Relaxed structures: amorphous SiO2/HfO2 with an oxide layer of 50% P and 50% Sc

Each slab has the added oxide between SiO2 below and HfO2 above. Learned potentials melted, quenched and relaxed it. DFT then relaxed only its middle, for up to 12 steps.

A slab (Hf24O112P4Sc4Si24), relaxed in r2SCAN:
168
Lattice="10.5 0 0 0 10.5 0 0 0 29" pbc="T T F"
O 7.79 6.24 5.04
O 10.41 6.859 5.031
O 4.939 6.402 5.092
O 6.233 4.165 5.265
O 9.533 4.225 5.371
O 2.525 7.428 5.415
O 0.733 9.463 5.402
O 2.498 0.951 5.58
Si 6.339 5.727 5.596
Si 9.263 5.832 5.623
O 10.414 1.648 5.687
O 7.831 2.153 5.662
O 5.089 1.95 5.824
Si 0.988 7.881 5.751
Si 1.001 0.464 6.028
Si 6.422 2.822 6.133
Si 9.294 2.764 6.096
Si 3.802 6.824 6.207
Si 3.625 1.691 6.492
O 2.949 3.075 6.979
O 3.467 5.588 7.241
O 6.349 5.993 7.202
O 9.305 6.053 7.247
O 4.55 7.909 7.172
O 0.857 7.606 7.353
O 0.977 0.293 7.634
O 1.061 4.887 7.59
O 3.947 0.714 7.725
O 9.174 3.035 7.72
O 6.599 3.22 7.72
O 7.126 8.416 7.677
Si 2.572 4.368 7.853
Si 5.906 7.375 7.907
Si 0.24 6.236 7.983
O 9.079 9.995 8.366
O 6.504 0.295 8.47
Si 7.905 3.385 8.697
Si 7.565 9.588 8.696
Si 0.074 10.373 8.9
Si 4.978 0.554 8.966
O 2.974 4.059 9.354
O 5.681 6.916 9.415
O 7.483 4.774 9.515
O 0.262 6.204 9.606
O 0.89 9.268 9.743
O 4.531 9.707 9.733
O 8.078 2.349 9.932
O 10.358 1.082 9.951
O 4.987 1.777 10.04
O 7.531 9.04 10.23
Si 6.362 5.707 10.283
Si 9.312 1.879 10.85
Si 3.479 4.437 10.839
O 5.035 4.931 10.837
Si 0.845 6.155 11.128
O 2.325 5.507 11.309
Si 1.325 9.019 11.301
Si 4.275 9.484 11.316
O 10.234 3.147 11.359
O 7.127 6.592 11.41
O 2.895 8.691 11.461
Si 4.6 1.894 11.645
Si 7.044 8.22 11.576
O 3.477 3.083 11.725
O 0.662 7.614 11.732
O 5.511 8.657 11.928
O 4.036 0.419 12.03
O 10.296 5.423 12.148
O 8.697 1.215 12.209
O 0.708 10.1 12.286
O 5.822 2.192 12.639
P 9.816 4.041 12.571
O 8.306 4.022 12.695
O 8.017 8.66 12.762
Sc 9.415 9.974 13.006
Sc 7.484 2.429 13.565
O 10.475 3.575 13.835
O 2.635 6.845 14.376
O 3.334 1.922 14.544
O 3.73 4.584 14.882
O 6.41 3.669 14.991
O 9.375 10.017 14.964
O 2.282 10.212 15.15
O 8.622 2.092 15.287
P 2.707 5.625 15.308
O 5.011 8.609 15.304
P 2.461 1.16 15.56
O 1.339 5.048 15.65
O 6.35 6.001 15.675
Hf 3.137 8.424 15.666
O 1.153 1.887 15.798
Hf 4.587 2.887 15.799
O 8.571 4.774 15.812
Hf 10.223 3.38 15.928
P 7.07 4.701 15.947
Sc 6.684 7.958 16.121
O 0.762 8.133 16.138
Si 9.879 8.984 16.074
O 8.827 7.716 16.172
O 5.952 1.387 16.315
O 3.32 6.394 16.598
O 3.379 1.292 16.84
Hf 8.27 0.921 16.932
O 6.609 4.243 17.389
O 6.889 9.609 17.445
O 9.724 9.932 17.415
O 3.86 3.838 17.453
Hf 10.285 6.652 17.486
O 3.597 9.233 17.531
O 9.596 2.297 17.612
O 10.431 4.668 17.675
Hf 5.108 0.307 17.882
Hf 4.796 5.694 18.008
O 6.244 7.119 17.986
O 7.233 1.443 18.552
O 1.162 7.519 18.639
O 8.965 7.408 18.796
O 1.5 2.045 18.994
O 4.78 1.806 19.171
Hf 10.479 3.339 19.237
Hf 3.126 3.032 19.267
Hf 6.754 3.169 19.31
O 3.805 6.676 19.253
Hf 2.97 8.429 19.263
Hf 7.079 8.498 19.254
Sc 10.29 9.022 19.337
O 5.185 9.501 19.615
O 8.504 4.044 19.735
O 5.137 4.443 19.682
O 1.628 4.444 19.787
O 1.583 9.78 19.833
O 8.488 9.785 19.832
O 3.306 3.218 21.401
O 6.804 3.216 21.401
O 10.304 3.217 21.402
O 3.303 8.467 21.402
O 6.805 8.467 21.404
O 10.304 8.467 21.404
O 3.306 0.492 21.597
O 6.807 0.491 21.597
O 10.304 0.491 21.602
O 3.308 5.742 21.594
O 6.804 5.742 21.598
O 10.305 5.74 21.601
Hf 1.556 4.628 21.885
Hf 5.056 4.628 21.886
Hf 8.554 4.629 21.886
Hf 1.555 9.878 21.889
Hf 5.055 9.879 21.886
Hf 8.555 9.878 21.891
Hf 3.306 1.964 22.984
Hf 6.806 1.963 22.985
Hf 10.305 1.963 22.986
Hf 3.307 7.212 22.984
Hf 6.805 7.213 22.987
Hf 10.306 7.213 22.987
O 1.556 0.815 23.411
O 5.056 0.816 23.411
O 8.554 0.816 23.416
O 1.556 3.254 23.355
O 5.055 3.256 23.357
O 8.551 3.255 23.357
O 1.558 6.063 23.41
O 5.056 6.065 23.413
O 8.554 6.066 23.411
O 1.555 8.503 23.359
O 5.051 8.506 23.356
O 8.555 8.505 23.362

A slab (Hf24O112P4Sc4Si24), relaxed in r2SCAN:
168
Lattice="10.5 0 0 0 10.5 0 0 0 29" pbc="T T F"
O 8.519 3.264 5.147
O 7.074 5.351 5.076
O 4.987 6.878 5.236
O 9.658 9.838 5.267
O 0.181 1.954 5.415
O 0.359 4.674 5.427
O 10.15 7.222 5.438
O 5.812 2.971 5.514
O 2.232 6.563 5.505
O 7.643 7.976 5.516
O 3.707 4.437 5.55
Si 7.146 3.866 5.744
Si 6.57 6.749 5.726
Si 9.993 3.36 5.838
Si 3.713 6.039 5.898
Si 9.18 8.419 5.943
Si 0.732 6.16 6.007
Si 0.029 0.477 6.067
O 3.584 1.677 6.159
Si 4.358 3.107 6.248
O 1.559 10.446 6.275
Si 2.772 0.63 7.117
O 6.54 6.491 7.314
O 9.819 3.483 7.45
O 7.267 3.893 7.369
O 9.779 0.637 7.511
O 3.912 6.239 7.502
O 0.684 6.24 7.637
O 9.44 8.628 7.562
O 3.672 9.899 7.719
O 4.418 3.445 7.818
O 2.139 1.494 8.345
Si 8.556 4.02 8.324
Si 5.299 6.483 8.326
O 8.817 5.601 8.647
Si 9.726 9.904 8.588
O 5.275 8.016 8.894
Si 10.335 6.007 8.965
Si 4.322 9.305 9.14
O 0.782 9.827 9.148
Si 4.513 3.866 9.328
O 5.32 5.288 9.439
Si 1.503 0.719 9.627
O 8.172 3.29 9.697
O 0.555 4.809 9.788
O 3.007 3.828 9.882
O 5.188 10.484 9.898
O 8.923 10.496 9.911
O 10.244 7.259 9.952
O 5.181 2.661 10.096
O 3.133 8.703 10.082
O 0.381 1.642 10.281
Si 1.966 4.81 10.541
O 2.67 6.252 10.529
O 2.535 0.482 10.842
Si 5.458 1.28 10.867
Si 9.65 0.972 11.084
Si 2.618 7.693 11.224
Si 7.865 3.007 11.271
O 6.934 1.662 11.363
Si 10.162 7.298 11.573
O 9.052 8.422 11.811
O 9.184 2.313 11.852
O 1.162 7.827 11.944
O 7.537 4.329 12.13
O 1.687 4.387 12.06
O 4.562 1.156 12.22
O 9.628 5.968 12.334
O 9.999 0.039 12.401
Si 3.009 0.779 12.358
O 3.669 7.776 12.476
O 2.115 2.065 12.786
P 8.961 9.484 12.965
O 7.528 9.937 12.988
Si 8.204 5.512 13.088
P 1.916 3.517 13.317
O 7.23 6.742 13.329
O 2.825 9.96 13.313
P 3.612 8.66 13.782
O 3.178 4.077 13.978
O 0.648 3.616 14.082
O 5.008 8.986 14.171
O 9.329 8.873 14.282
Sc 6.975 8.411 14.428
O 8.505 4.881 14.601
O 2.825 7.882 14.827
O 5.612 1.35 15.348
O 2.813 1.703 15.303
O 5.149 5.813 15.27
Sc 4.338 2.917 15.458
Sc 3.173 5.764 15.558
O 1.06 6.005 15.729
Hf 10.231 4.52 15.779
O 1.148 9.777 15.947
O 7.152 10.021 15.994
Hf 6.901 5.571 16.15
O 7.576 7.488 16.084
Hf 1.368 1.172 16.442
P 5.993 0.421 16.467
O 0.173 2.771 16.504
O 3.283 4.059 16.701
Hf 1.326 7.991 16.664
O 5.933 3.83 16.811
O 4.802 10.009 16.901
O 9.041 5.034 17.336
Hf 8.565 9.073 17.322
O 10.072 7.831 17.385
O 3.042 6.464 17.532
O 6.417 1.159 17.735
O 9.546 0.293 17.811
O 6.075 6.134 17.929
O 2.537 1.135 18.046
Hf 4.584 4.709 18.088
O 2.094 8.708 18.463
Hf 3.748 9.978 18.598
O 7.446 8.634 18.821
O 0.341 3.218 19.318
O 4.602 3.159 19.29
O 8.14 3.156 19.346
Hf 9.47 4.819 19.28
Hf 9.57 1.506 19.416
Hf 6.336 2.064 19.546
Hf 2.642 6.995 19.488
Hf 6.282 7.274 19.544
O 4.476 8.311 19.455
Sc 2.152 2.291 19.674
O 0.911 5.893 19.837
O 4.285 5.808 19.924
O 4.537 0.622 19.964
O 7.809 0.694 20.049
O 0.881 0.778 20.048
O 7.885 5.888 19.994
O 2.624 1.881 21.629
O 6.129 1.878 21.628
O 9.626 1.881 21.632
O 2.623 7.132 21.63
O 6.128 7.128 21.626
O 9.629 7.129 21.626
O 2.627 4.603 21.825
O 6.127 4.601 21.819
O 9.628 4.601 21.827
O 2.626 9.854 21.827
O 6.128 9.85 21.822
O 9.626 9.852 21.822
Hf 0.875 0.468 22.114
Hf 4.377 0.466 22.111
Hf 7.877 0.468 22.113
Hf 0.877 5.718 22.114
Hf 4.377 5.716 22.11
Hf 7.878 5.716 22.108
Hf 2.627 3.13 23.214
Hf 6.127 3.13 23.211
Hf 9.626 3.13 23.218
Hf 2.626 8.38 23.215
Hf 6.127 8.379 23.211
Hf 9.626 8.379 23.212
O 0.876 1.835 23.589
O 4.376 1.833 23.583
O 7.877 1.835 23.588
O 0.877 4.278 23.641
O 4.378 4.276 23.637
O 7.873 4.278 23.639
O 0.874 7.085 23.588
O 4.379 7.083 23.584
O 7.878 7.085 23.581
O 0.874 9.528 23.64
O 4.378 9.525 23.638
O 7.875 9.527 23.639

A slab (Hf24O112P4Sc4Si24), relaxed in r2SCAN:
168
Lattice="10.5 0 0 0 10.5 0 0 0 29" pbc="T T F"
O 1.726 0.815 5.073
O 8.563 4.352 5.126
O 8.873 7.211 5.206
O 9.904 9.843 5.194
O 4.494 1.259 5.272
O 7.326 1.817 5.397
O 9.898 2.016 5.431
O 2.766 3.223 5.454
Si 0.227 0.651 5.735
O 5.592 3.574 5.678
O 6.58 5.995 5.735
Si 2.967 1.622 5.765
Si 8.563 2.838 5.812
Si 8.208 5.837 5.782
Si 5.797 2.002 5.94
O 1.761 5.754 5.959
Si 9.53 8.482 6.021
Si 2.728 4.519 6.408
Si 5.654 4.928 6.543
O 0.451 7.987 6.576
O 4.114 5.325 6.669
Si 1.43 6.865 7.11
O 8.553 8.902 7.235
O 0.432 0.506 7.351
O 2.876 1.287 7.359
O 8.455 3.114 7.426
O 8.64 5.703 7.353
O 5.712 1.647 7.51
O 2.737 7.598 7.74
O 2.188 3.916 7.823
O 6.353 4.644 7.99
Si 7.969 4.474 8.2
Si 1.719 0.686 8.334
O 0.811 6.047 8.362
Si 8.082 9.222 8.732
O 6.681 10.021 8.653
Si 6.123 1.021 8.937
Si 1.539 4.753 8.982
O 4.625 8.479 9
O 2.179 9.77 8.974
Si 3.018 8.412 9.078
O 0.349 3.834 9.504
O 1.596 1.637 9.611
O 7.247 1.933 9.705
O 8.423 4.689 9.744
O 7.203 7.977 9.666
O 9.252 9.774 9.703
O 2.806 5.096 9.919
O 4.888 0.93 9.974
Si 5.635 8.061 10.206
O 2.594 7.62 10.465
Si 9.716 4.156 10.574
O 4.953 6.625 10.833
Si 3.356 6.242 10.925
Si 1.669 1.363 11.207
Si 7.847 2.019 11.212
O 9.259 2.798 11.277
O 5.237 9.198 11.329
Si 9.51 10.103 11.327
Si 4.58 0.213 11.419
O 2.958 0.444 11.591
O 0.339 0.521 11.56
O 8.191 0.529 11.732
O 0.071 5.019 11.687
O 1.737 2.869 11.914
O 6.862 3.045 12.033
O 9.675 8.774 12.183
O 2.728 5.495 12.313
Si 1.41 4.393 12.409
O 5.256 0.845 12.711
O 4.922 3.842 13.318
P 6.389 3.482 13.456
O 7.184 4.796 13.827
O 1.245 4.421 14.008
Sc 10.182 8.159 13.979
O 9.115 6.474 14.246
O 6.797 2.423 14.436
O 4.362 6.695 14.379
Sc 5.93 0.478 14.469
Sc 3.596 4.886 14.464
O 7.811 10.36 14.569
O 5.332 9.001 14.811
O 10.264 9.986 14.822
Si 7.811 5.829 14.94
O 0.977 7.195 15.209
P 5.184 7.588 15.301
O 6.624 6.901 15.389
Hf 0.417 5.455 15.644
P 8.943 10.174 15.556
O 4.882 1.527 15.944
O 5.071 4.126 15.935
O 2.426 4.899 16.116
O 8.563 5.152 16.232
O 8.679 8.793 16.267
O 9.002 0.824 16.564
P 5.172 2.815 16.671
O 4.51 7.6 16.701
O 6.405 2.731 17.655
O 0.331 5.15 17.698
O 4.037 2.902 17.788
Hf 3.096 8.441 18.023
O 1.68 9.966 17.987
O 4.186 10.15 18.044
O 6.837 10.12 18.043
O 1.563 2.815 18.124
Hf 2.63 4.562 18.064
O 6.917 6.508 18.09
Hf 7.958 8.356 18.13
O 8.972 3.106 18.318
O 2.315 6.603 18.302
Sc 2.885 1.192 18.419
Hf 8.505 5.087 18.376
Hf 8.307 1.16 18.456
O 9.395 7.042 18.672
O 9.228 9.726 18.833
O 4.436 4.87 19.267
Hf 0.615 6.409 19.527
O 4.401 8.132 19.537
Hf 5.512 10.087 19.545
Hf 5.512 3.043 19.601
Hf 0.18 3.117 19.578
Hf 5.642 6.487 19.617
Hf 0.501 10.105 19.622
O 9.781 1.323 19.836
O 4.426 1.387 19.841
O 6.939 1.37 20.01
O 1.749 4.68 20.023
O 6.949 4.701 19.967
O 9.705 4.88 20.011
O 1.458 8.29 20.032
O 6.916 8.305 20.021
O 1.765 1.175 20.093
O 0.547 3.018 21.693
O 5.797 3.018 21.699
O 0.545 6.519 21.694
O 5.795 6.52 21.699
O 0.544 10.018 21.694
O 5.793 10.019 21.7
O 3.076 3.019 21.893
O 8.324 3.019 21.896
O 3.074 6.518 21.893
O 8.322 6.522 21.897
O 3.072 10.019 21.894
O 8.322 10.02 21.897
Hf 1.962 1.269 22.177
Hf 7.211 1.27 22.185
Hf 1.963 4.767 22.178
Hf 7.212 4.77 22.183
Hf 1.96 8.268 22.178
Hf 7.209 8.27 22.186
Hf 4.548 3.017 23.283
Hf 9.8 3.019 23.281
Hf 4.545 6.517 23.284
Hf 9.798 6.519 23.281
Hf 4.545 10.018 23.284
Hf 9.798 10.018 23.281
O 0.593 1.27 23.649
O 0.594 4.767 23.649
O 3.4 1.27 23.706
O 5.842 1.268 23.656
O 8.653 1.27 23.709
O 3.401 4.769 23.707
O 5.842 4.768 23.654
O 8.654 4.771 23.709
O 0.593 8.269 23.652
O 3.4 8.269 23.705
O 5.841 8.269 23.659
O 8.653 8.271 23.71

A slab (Hf24O112P4Sc4Si24), relaxed in r2SCAN:
168
Lattice="10.5 0 0 0 10.5 0 0 0 29" pbc="T T F"
O 0.976 9.902 5.044
O 9.453 1.031 5.052
O 2.692 1.472 5.065
O 3.424 9.337 5.237
O 3.265 4.152 5.287
O 4.354 6.725 5.311
O 9.105 8.671 5.251
O 8.498 3.562 5.434
Si 9.963 10.041 5.564
O 0.69 3.065 5.683
O 5.934 4.643 5.722
Si 2.359 10.477 5.66
Si 9.647 2.476 5.847
Si 2.338 2.895 5.815
O 8.193 6.123 5.778
Si 4.397 5.188 5.925
Si 4.208 8.184 6.058
Si 7.524 4.675 6.162
O 5.645 8.907 6.336
Si 8.807 7.499 6.384
O 10.143 7.243 7.247
O 9.979 10.101 7.186
O 2.252 0.192 7.292
O 9.347 2.107 7.41
O 2.799 2.696 7.372
O 3.351 7.867 7.411
O 7.481 0.161 7.538
O 3.961 5.355 7.494
O 7.769 8.031 7.491
Si 6.704 9.219 7.521
O 7.533 4.379 7.749
Si 9.003 0.622 7.967
Si 2.952 1.328 8.236
Si 3.072 6.487 8.246
O 1.5 6.109 8.379
O 4.458 0.77 8.5
Si 0.141 6.872 8.743
O 5.882 9.153 8.943
Si 7.973 5.115 9.195
O 9.394 5.965 9.27
O 9.233 0.453 9.507
O 3.218 9.125 9.525
Si 4.598 9.955 9.497
O 2.138 1.587 9.63
O 6.697 6.001 9.604
O 3.458 6.708 9.838
O 0.82 7.952 9.816
O 8.237 3.975 10.34
Si 2.352 8.071 10.529
Sc 5.15 5.449 10.588
O 5.691 3.521 10.731
Si 9.158 0.79 11.058
Si 1.613 1.92 11.124
O 4.769 10.402 11.077
O 7.827 1.666 11.332
Si 7.161 3.167 11.271
O 0.12 1.356 11.44
O 1.479 3.466 11.565
O 2.42 9.247 11.746
O 9.002 9.857 11.79
O 2.079 6.934 11.867
Si 3.51 10.365 12.111
O 2.689 1.255 12.183
O 5.511 6.318 12.281
O 7.853 7.612 12.445
O 10.433 7.812 12.758
Si 9.048 8.613 12.759
O 7.107 3.621 12.852
Si 6.595 6.94 13.243
P 1.327 7.231 13.181
Hf 1.13 3.897 13.458
O 4.18 10.073 13.617
O 6.812 0.164 13.829
O 1.06 5.866 13.807
O 9.101 1.287 13.906
O 2.914 3.605 14.041
O 9.385 4.009 14.033
Si 7.764 4.311 14.126
O 5.976 8.163 14.134
O 1.937 8.179 14.179
O 7.288 5.85 14.253
O 8.845 9.28 14.296
Si 5.584 9.685 14.36
P 8.231 0.192 14.476
O 0.848 2.49 14.986
O 3.863 6.643 15.49
Sc 2.974 2.455 15.584
Hf 9.447 2.548 15.581
O 7.485 3.57 15.592
Sc 2.859 9.21 15.674
O 5.319 10.008 15.916
O 2.607 0.559 16.032
O 8.111 0.595 15.951
O 4.386 4.132 16.142
O 0.017 6.975 16.151
O 10.378 4.415 16.359
P 4.056 5.605 16.506
P 9.886 5.796 16.8
O 0.975 9.304 16.868
O 8.427 5.802 17.216
O 5.021 2.021 17.34
Hf 6.434 0.332 17.491
O 10.276 2.16 17.498
O 2.743 5.55 17.499
Hf 6.108 3.701 17.561
O 5.205 5.791 17.579
O 3.207 8.472 17.576
Sc 1.191 0.538 17.747
O 2.383 2.442 17.724
O 7.454 9.215 17.738
O 7.499 2.159 17.819
Hf 1.258 7.637 17.878
Hf 0.959 3.812 18.259
O 0.139 5.767 18.254
O 4.951 0.125 18.973
O 10.25 8.04 19.027
O 10.016 0.27 19.094
Hf 3.809 1.919 19.09
Hf 8.922 1.923 19.231
O 4.767 3.765 19.184
Hf 8.693 5.638 19.35
Hf 8.657 9.149 19.27
O 7.329 4.234 19.409
Hf 3.87 5.674 19.369
Hf 3.914 8.915 19.366
O 2.395 0.381 19.532
O 9.921 3.735 19.521
O 2.327 7.299 19.692
O 4.926 7.316 19.717
O 7.522 0.44 19.768
O 2.225 4.058 19.772
O 7.722 7.311 19.796
O 3.426 2.133 21.382
O 8.676 2.132 21.383
O 3.425 5.627 21.38
O 8.675 5.629 21.384
O 3.424 9.132 21.377
O 8.673 9.13 21.382
O 0.898 2.135 21.578
O 6.147 2.128 21.571
O 0.896 5.631 21.576
O 6.147 5.625 21.576
O 0.896 9.132 21.578
O 6.146 9.126 21.574
Hf 2.012 0.383 21.864
Hf 7.263 0.378 21.864
Hf 2.015 3.883 21.866
Hf 7.265 3.877 21.864
Hf 2.01 7.381 21.861
Hf 7.261 7.376 21.865
Hf 4.679 2.126 22.965
Hf 9.928 2.132 22.969
Hf 4.676 5.624 22.965
Hf 9.928 5.629 22.968
Hf 4.674 9.126 22.962
Hf 9.925 9.13 22.968
O 3.382 0.378 23.337
O 8.631 0.38 23.34
O 3.384 3.881 23.341
O 8.633 3.88 23.341
O 3.38 7.382 23.333
O 8.63 7.383 23.34
O 0.573 0.382 23.389
O 5.823 0.377 23.387
O 0.576 3.883 23.394
O 5.826 3.873 23.39
O 0.572 7.379 23.39
O 5.821 7.375 23.389

A slab (Hf24O112P4Sc4Si24), relaxed in r2SCAN:
168
Lattice="10.5 0 0 0 10.5 0 0 0 30" pbc="T T F"
O 9.097 1.572 5.406
O 8.231 4.339 5.494
O 7.171 6.848 5.496
O 8.261 9.441 5.551
O 0.413 10.182 5.795
Si 9.341 0.075 6.057
O 3.192 10.084 6.147
Si 8.939 3.014 6.198
O 5.529 4.785 6.166
Si 7.1 5.345 6.176
Si 7.196 8.347 6.184
O 5.653 8.899 6.201
O 5.599 0.946 6.38
O 2.897 3.779 6.619
O 10.487 3.394 6.709
Si 4.717 10.113 6.767
Si 1.708 10.411 6.779
O 1.726 1.472 7.217
O 7.702 2.66 7.221
Si 4.393 4.19 7.225
Si 1.526 3.075 7.283
Si 6.295 1.896 7.518
O 9.164 0.213 7.675
O 7.541 5.536 7.736
O 7.702 8.119 7.713
O 5.116 2.912 7.921
O 1.435 9.415 8.035
O 4.487 10.1 8.376
O 4.138 5.215 8.457
O 6.744 0.899 8.71
Si 7.386 6.855 8.68
O 1.603 3.578 8.816
Si 8.28 0.438 8.995
O 2.99 7.41 9.071
O 5.848 6.997 9.179
Si 4.293 6.461 9.445
Si 1.916 8.628 9.404
O 8.66 6.738 9.669
O 9.101 1.5 9.881
O 8.158 9.631 9.885
Si 4.479 10.065 10.044
O 0.467 8.228 10.127
O 2.935 9.542 10.342
Si 1.428 3.484 10.386
O 2.196 2.097 10.686
O 5.753 9.245 10.732
Si 9.621 7.444 10.777
O 4.539 1.001 10.853
O 10.422 3.383 10.954
O 4.236 6.043 10.998
O 2.145 4.68 11.128
Si 7.343 9.295 11.241
Si 9.622 2.033 11.303
Si 3.456 1.917 11.642
O 10.336 6.332 11.698
O 8.414 8.13 11.721
O 0.13 0.963 12.034
O 4.031 3.371 12.147
Si 3.431 5.109 12.103
O 8.334 2.339 12.244
O 7.441 10.365 12.438
O 2.779 1.056 12.92
O 2.245 6.09 13.044
Si 0.586 6.061 13.101
Si 1.179 0.644 13.233
Si 7.513 1.294 13.194
O 4.509 5.38 13.389
O 1.271 9.502 13.409
O 5.986 1.732 13.474
O 4.478 8.945 13.656
O 10.408 4.837 13.87
Sc 5.387 3.677 14.031
O 0.169 7.393 14.019
Sc 4.559 0.195 14.276
Sc 3.864 7.206 14.282
O 0.609 1.222 14.603
O 8.32 1.239 14.588
P 0.986 8.551 14.633
O 3.982 2.66 14.904
O 7.102 4.469 14.917
O 2.25 8.037 15.237
Sc 9.138 4.577 15.323
O 0.099 9.25 15.641
O 6.915 7.865 15.747
Hf 9.63 0.527 15.837
O 5.85 10.204 15.843
O 3.307 0.427 15.988
O 4.644 6.693 16.007
Si 3.256 2.057 16.176
O 1.818 2.783 16.447
Hf 6.537 5.848 16.42
P 6.835 9.166 16.491
O 8.586 5.961 16.622
O 8.201 9.812 16.595
O 0.045 4.479 16.836
O 2.424 5.207 16.875
O 5.196 4.428 17.111
P 1.461 4.094 17.234
O 9.55 1.683 17.462
O 4.146 2.101 17.526
Hf 4.672 0.08 17.771
Hf 4.051 6.051 17.899
O 6.164 9.065 17.902
Hf 9.73 6.427 18.334
O 6.061 6.525 18.253
O 0.946 7.317 18.643
O 1.488 3.785 18.704
O 7.139 3.927 18.724
O 6.062 1.106 18.809
Hf 5.318 3.151 18.893
O 0.739 0.921 19.039
P 9.768 1.248 18.955
O 8.434 7.646 19.122
O 3.362 10.163 19.066
O 8.901 0.002 19.25
O 3.824 7.439 19.344
O 4.093 4.714 19.449
O 9.578 5.144 19.729
Hf 6.68 7.568 19.849
O 9.118 2.26 19.931
O 3.733 2.301 20.198
Hf 2.09 7.672 20.224
Hf 7.337 0.698 20.358
Hf 2.313 0.767 20.407
Hf 8.031 4.186 20.422
Hf 2.49 3.983 20.485
O 6.501 9.438 20.799
O 6.598 2.536 20.893
O 1.644 5.845 20.901
O 6.785 5.84 20.857
O 1.458 9.451 20.927
O 1.29 2.447 20.996
O 2.575 0.659 22.541
O 7.827 0.666 22.548
O 2.578 4.163 22.543
O 7.828 4.157 22.548
O 2.577 7.661 22.547
O 7.827 7.661 22.547
O 0.048 0.66 22.737
O 5.3 0.662 22.737
O 0.05 4.162 22.739
O 5.3 4.16 22.741
O 0.048 7.661 22.741
O 5.301 7.66 22.742
Hf 1.164 2.411 23.023
Hf 6.417 2.411 23.034
Hf 1.165 5.912 23.029
Hf 6.414 5.91 23.031
Hf 1.165 9.411 23.027
Hf 6.414 9.412 23.029
Hf 3.828 0.659 24.127
Hf 9.08 0.66 24.132
Hf 3.828 4.159 24.129
Hf 9.08 4.16 24.132
Hf 3.829 7.659 24.131
Hf 9.079 7.66 24.131
O 2.534 2.412 24.497
O 7.785 2.414 24.511
O 2.534 5.911 24.504
O 7.785 5.912 24.504
O 2.534 9.415 24.502
O 7.784 9.414 24.502
O 4.975 2.408 24.555
O 10.228 2.41 24.552
O 4.976 5.909 24.555
O 10.226 5.911 24.555
O 4.975 9.41 24.553
O 10.226 9.411 24.555
